Relaxed structures from a DFT study of these cases:
- solid Fe(C7H7O)2 (C7H7O has SMILES CC([O-])=C1C=CC=C1); molecular crystal, 4 formula units per primitive cell
- gaseous Fe(C7H7O)2 (C7H7O has SMILES CC([O-])=C1C=CC=C1); 4 formula units per primitive cell

They can include metastable forms, forms that only their symmetry keeps from distorting, and reference structures, such as a clean host or a free molecule. Many lattices were held, and may come from another functional.

The crystal (Fe(C7H7O)2), relaxed in rev-vdW-DF2 with the lattice free:
{"group": "P2_1/c", "cell": {"a": 5.796, "b": 12.8, "c": 14.753, "beta": 90.95}, "sites": [["C", "4e", 0.0177, 0.1319, 0.2614], ["C", "4e", 0.0384, 0.6375, 0.4133], ["C", "4e", 0.1169, 0.6525, 0.32], ["C", "4e", 0.1288, 0.1121, 0.7634], ["C", "4e", 0.1293, 0.6467, 0.1628], ["C", "4e", 0.1657, 0.1119, 0.5893], ["C", "4e", 0.2166, 0.6476, 0.4882], ["C", "4e", 0.262, 0.1035, 0.6818], ["C", "4e", 0.2782, 0.0888, 0.8387], ["C", "4e", 0.3295, 0.1189, 0.5109], ["C", "4e", 0.3487, 0.6787, 0.2931], ["C", "4e", 0.3536, 0.676, 0.1964], ["C", "4e", 0.494, 0.0728, 0.7083], ["C", "4e", 0.4985, 0.5633, 0.6953], ["Fe", "4e", 0.258, 0.5343, 0.2494], ["H", "4e", 0.0525, 0.6338, 0.7345], ["H", "4e", 0.0841, 0.634, 0.0916], ["H", "4e", 0.1435, 0.6223, 0.5526], ["H", "4e", 0.1976, 0.1076, 0.2631], ["H", "4e", 0.2305, 0.0873, 0.91], ["H", "4e", 0.266, 0.7307, 0.4936], ["H", "4e", 0.2723, 0.0651, 0.4569], ["H", "4e", 0.3158, 0.1996, 0.4845], ["H", "4e", 0.3523, 0.5355, 0.6547], ["H", "4e", 0.3613, 0.5606, 0.8367], ["H", "4e", 0.3743, 0.6029, 0.4738], ["H", "4e", 0.4894, 0.6037, 0.9705], ["H", "4e", 0.495, 0.6943, 0.3384], ["H", "4e", 0.4962, 0.1917, 0.3446], ["O", "4e", 0.0462, 0.6171, 0.9251], ["O", "4e", 0.1679, 0.1196, 0.0706]]}

A free molecule (14 C, 1 Fe, 14 H and 2 O atoms), relaxed in rev-vdW-DF2:
31
pbc="F F F"
H -1.645 -2.951 2.898
H -1.528 -3.061 1.132
H -3.146 -2.995 1.918
H 2.776 1.886 -2.923
H 2.935 1.736 -1.165
H 2.753 3.365 -1.909
H 1.181 2.228 1.225
H 2.523 -0.124 1.367
H 0.242 -2.479 -1.43
H -2.182 -1.286 -1.202
H -1.462 1.711 1.578
H 0.721 -2.096 1.792
H 2.092 -0.552 -1.856
H -1.833 1.392 -1.502
O -3.172 -0.468 1.898
O 0.231 3.237 -1.831
C -2.121 -1.112 1.879
C 0.936 2.226 -1.852
C -2.116 -2.624 1.956
C 2.444 2.315 -1.963
C 0.741 1.252 1.426
C 1.45 0.008 1.49
C 0.043 -1.413 -1.524
C -1.24 -0.783 -1.414
C -0.649 0.991 1.604
C 0.497 -1.035 1.709
C 1.022 -0.395 -1.744
C -1.066 0.624 -1.565
C -0.813 -0.43 1.788
C 0.337 0.878 -1.777
Fe 0.048 -0.045 -0.001

A free molecule (14 C, 1 Fe, 14 H and 2 O atoms), relaxed in rev-vdW-DF2:
31
pbc="F F F"
H 0.815 -1.998 -3.391
H 0.516 -2.592 -1.749
H 2.205 -2.464 -2.356
H 2.619 0.573 0.717
H 2.777 -0.064 2.367
H 3.219 1.645 2.03
H -1.791 2.764 -0.559
H -3.271 0.657 -1.406
H -3.214 -0.607 1.557
H -1.468 -2.53 0.793
H 0.83 2.123 -0.856
H -1.581 -1.284 -2.232
H -1.77 1.563 2.361
H 1.042 -1.558 1.099
O 2.407 -0.073 -1.572
O 0.856 2.416 2.501
C 1.314 -0.58 -1.846
C 1.111 1.282 2.09
C 1.212 -1.999 -2.363
C 2.521 0.836 1.784
C -1.402 1.839 -0.979
C -2.185 0.722 -1.423
C -2.129 -0.531 1.593
C -1.205 -1.549 1.184
C -0.024 1.508 -1.132
C -1.291 -0.306 -1.855
C -1.381 0.609 2.015
C 0.119 -1.039 1.351
C 0.06 0.177 -1.68
C 0.02 0.304 1.871
Fe -0.93 0.156 0.086
